Relaxed structures: Pm-3n V3Sn(111) on R-3m RbNdO2(0001)

1 cell of V3Sn(111) on 4 of RbNdO2(0001), with [01-1] along [1-210]; the film is strained by +4.3% and +4.3% in the plane and −5.2% along its normal. The learned potential PET-MAD placed the film on the substrate, for up to three pairs of terminations. DFT then relaxed up to 6 Å on each side of the interface, with the rest of the substrate held and the rest of the film rigid, and the same atoms of each slab alone.

The interface (12 Nd, 24 O, 12 Rb, 9 Sn and 27 V atoms), relaxed in r2SCAN+rVV10:
84
Lattice="-7.2678 0 0 3.6339 -6.2941 0 0 0 46.08" pbc="T T F"
Rb -2.022 -3.265 6.669
Rb -3.839 -0.118 6.669
O -0.117 -4.261 8.463
O -1.933 -1.114 8.463
O -3.584 -4.165 8.657
O -5.401 -1.018 8.657
Nd 1.809 -5.245 9.61
Nd -0.008 -2.098 9.61
Nd -1.836 -5.252 9.871
Nd -3.653 -2.105 9.871
O 0.038 -6.269 11.048
O 1.747 -3.186 10.954
O -1.779 -3.122 11.048
O -0.07 -0.039 10.954
Rb -3.634 -4.196 13.019
Rb 0 -4.196 13.019
Rb -5.451 -1.049 13.019
Rb -1.817 -1.049 13.019
O -1.817 -5.245 15.085
O 1.817 -5.245 15.085
O -3.634 -2.098 15.085
O 0 -2.098 15.085
Nd -1.817 -3.147 16.279
Nd 1.817 -3.147 16.279
Nd -3.634 0 16.279
Nd 0 0 16.279
O -3.634 -4.196 17.473
O 0 -4.196 17.473
O -5.451 -1.049 17.473
O -1.817 -1.049 17.473
Rb -1.817 -5.245 19.539
Rb 1.817 -5.245 19.539
Rb -3.634 -2.098 19.539
Rb 0 -2.098 19.539
O -1.851 -3.167 21.535
O -3.671 -0.018 21.54
O -3.566 -6.255 21.629
O -5.386 -3.107 21.633
Nd 0.014 -4.183 22.691
Nd -1.799 -1.039 22.682
Nd -3.631 -4.194 22.907
Nd -5.45 -1.046 22.924
O 1.764 -5.277 23.854
O -0.064 -2.129 23.856
O -1.705 -5.178 24.016
O -3.518 -2.031 24.009
Rb 0.238 -6.161 25.826
Rb -1.676 -3.036 25.825
Sn -5.233 -3.248 28.226
V -3.418 -5.386 29.127
V -0.678 -3.73 29.179
V -4.283 -0.668 29.167
Sn -1.59 -1.155 29.44
V 1.024 -4.89 30.241
V -3.3 -3.349 30.227
V -6.118 -1.552 30.246
Sn -1.59 -5.358 31.11
V 2.972 -5.806 31.535
V -0.625 -2.788 31.536
V -3.477 -1.182 31.539
Sn -5.218 -3.259 32.272
V 0.372 -5.349 32.973
V -2.571 -3.671 32.976
V -6.189 -0.762 32.979
Sn -1.585 -1.161 33.635
V -4.262 -4.907 34.307
V 0.143 -3.261 34.309
V -4.264 -1.608 34.31
Sn -1.586 -5.357 34.983
V 1.041 -5.706 35.566
V -2.599 -2.909 35.565
V 0.433 -1.162 35.566
Sn -5.22 -3.26 36.384
V -3.448 -5.345 37.087
V -0.644 -3.754 37.088
V -4.301 -0.681 37.085
Sn -1.587 -1.164 37.273
V 1.179 -5.089 38.328
V -3.216 -3.09 38.337
V 0.899 -1.603 38.333
Sn -1.587 -5.364 39.232
V 2.992 -6.205 39.433
V -0.964 -2.619 39.427
V -3.15 -0.987 39.433

The strained slab of Pm-3n V3Sn(111) alone (9 Sn and 27 V atoms), relaxed in r2SCAN+rVV10:
36
Lattice="-7.2678 0 0 3.6339 -6.2941 0 0 0 25.6" pbc="T T F"
Sn -5.2 -3.243 7.255
V -3.439 -5.368 8.158
V -0.656 -3.708 8.156
V -4.242 -0.657 8.157
Sn -1.567 -1.146 8.457
V 1.043 -4.866 9.252
V -3.28 -3.32 9.252
V -6.096 -1.545 9.252
Sn -1.566 -5.343 10.103
V 2.997 -5.791 10.545
V -0.602 -2.776 10.545
V -3.458 -1.165 10.544
Sn -5.2 -3.243 11.284
V 0.386 -5.333 11.987
V -2.549 -3.659 11.988
V -6.167 -0.743 11.99
Sn -1.566 -1.146 12.643
V -4.243 -4.893 13.315
V 0.162 -3.247 13.317
V -4.245 -1.593 13.318
Sn -1.567 -5.342 13.991
V 1.06 -5.691 14.573
V -2.58 -2.895 14.572
V 0.452 -1.147 14.574
Sn -5.201 -3.245 15.392
V -3.429 -5.331 16.095
V -0.625 -3.739 16.096
V -4.281 -0.667 16.092
Sn -1.568 -1.149 16.28
V 1.198 -5.074 17.335
V -3.197 -3.076 17.345
V -6.349 -1.589 17.34
Sn -1.568 -5.349 18.24
V 3.011 -6.191 18.44
V -0.945 -2.604 18.434
V -3.131 -0.973 18.44

The interface (12 Nd, 24 O, 12 Rb, 9 Sn and 27 V atoms), relaxed in r2SCAN+rVV10:
84
Lattice="-7.2678 0 0 3.6339 -6.2941 0 0 0 48" pbc="T T F"
Rb -2.022 -3.265 7.239
Rb -3.839 -0.118 7.239
O -0.117 -4.261 9.032
O -1.933 -1.114 9.032
O -3.584 -4.165 9.226
O -5.401 -1.018 9.226
Nd 1.809 -5.245 10.179
Nd -0.008 -2.098 10.179
Nd -1.836 -5.252 10.44
Nd -3.653 -2.105 10.44
O 1.747 -3.186 11.524
O -0.07 -0.039 11.524
O 0.038 -6.269 11.618
O -1.779 -3.122 11.618
Rb -3.634 -4.196 13.589
Rb 0 -4.196 13.589
Rb -5.451 -1.049 13.589
Rb -1.817 -1.049 13.589
O -1.817 -5.245 15.655
O 1.817 -5.245 15.655
O -3.634 -2.098 15.655
O 0 -2.098 15.655
Nd -1.817 -3.147 16.849
Nd 1.817 -3.147 16.849
Nd -3.634 0 16.849
Nd 0 0 16.849
O -3.634 -4.196 18.043
O 0 -4.196 18.043
O -5.451 -1.049 18.043
O -1.817 -1.049 18.043
Rb -1.817 -5.245 20.108
Rb 1.817 -5.245 20.108
Rb -3.634 -2.098 20.108
Rb 0 -2.098 20.108
O -1.864 -3.167 22.11
O -3.679 -0.025 22.112
O -3.585 -6.264 22.197
O -5.402 -3.113 22.192
Nd 0.002 -4.189 23.26
Nd -1.812 -1.043 23.27
Nd -3.648 -4.199 23.48
Nd -5.466 -1.055 23.468
O 1.743 -5.279 24.43
O -0.069 -2.139 24.439
O -1.73 -5.187 24.571
O -3.542 -2.042 24.585
Rb 0.109 -6.203 26.365
Rb -1.663 -3.07 26.416
V 1.528 -3.82 29.449
V -6.134 -1.209 29.449
V -3.66 -2.2 29.499
Sn -1.558 -0.312 29.707
V -3.523 -4.31 30.617
V -0.421 -2.911 30.607
V -4.402 -0.005 30.61
Sn -5.212 -2.41 31.636
V 1.087 -4.994 31.833
V -2.484 -1.958 31.844
V -6.958 -0.279 31.843
Sn -1.573 -4.505 32.584
V -4.2 -4.142 33.34
V 0.051 -2.413 33.335
V -4.216 -0.666 33.339
Sn -1.577 -0.309 33.936
V -2.527 -6.158 34.632
V 0.329 -4.507 34.635
V -2.533 -2.857 34.635
Sn -5.212 -2.407 35.308
V -4.237 -4.918 35.917
V -0.608 -1.996 35.92
V -3.526 -0.307 35.917
Sn -1.579 -4.507 36.651
V 1.092 -4.028 37.383
V -3.327 -2.429 37.387
V -6.14 -0.764 37.388
Sn -1.582 -0.306 37.816
V -0.552 -6.087 38.704
V -3.468 -4.603 38.696
V -0.729 -2.822 38.698
Sn -5.217 -2.411 39.477
V -2.514 -1.966 39.747
V -6.945 -0.287 39.745
V 1.073 -4.97 39.755
Sn -1.59 -4.5 40.773

The strained slab of Pm-3n V3Sn(111) alone (9 Sn and 27 V atoms), relaxed in r2SCAN+rVV10:
36
Lattice="-7.2678 0 0 3.6339 -6.2941 0 0 0 25.6" pbc="T T F"
V 1.468 -3.818 7.138
V -3.689 -2.187 7.139
V -6.16 -1.176 7.139
Sn -1.582 -0.295 7.353
V -3.557 -4.299 8.283
V -0.429 -2.877 8.282
V -4.39 -0.004 8.279
Sn -5.216 -2.393 9.304
V 1.085 -4.98 9.498
V -2.494 -1.938 9.499
V -6.972 -0.268 9.499
Sn -1.583 -4.493 10.238
V -4.205 -4.13 11.001
V 0.041 -2.402 11
V -4.22 -0.649 11.004
Sn -1.583 -0.296 11.6
V -2.533 -6.144 12.295
V 0.323 -4.493 12.298
V -2.539 -2.842 12.297
Sn -5.219 -2.393 12.971
V -4.244 -4.904 13.58
V -0.614 -1.982 13.583
V -3.533 -0.293 13.58
Sn -1.585 -4.493 14.314
V 1.085 -4.014 15.046
V -3.333 -2.415 15.05
V -6.146 -0.749 15.051
Sn -1.589 -0.292 15.479
V -0.558 -6.073 16.367
V -3.474 -4.589 16.359
V -0.735 -2.808 16.361
Sn -5.223 -2.397 17.14
V 1.067 -4.956 17.418
V -2.521 -1.952 17.41
V -6.952 -0.273 17.408
Sn -1.596 -4.486 18.436
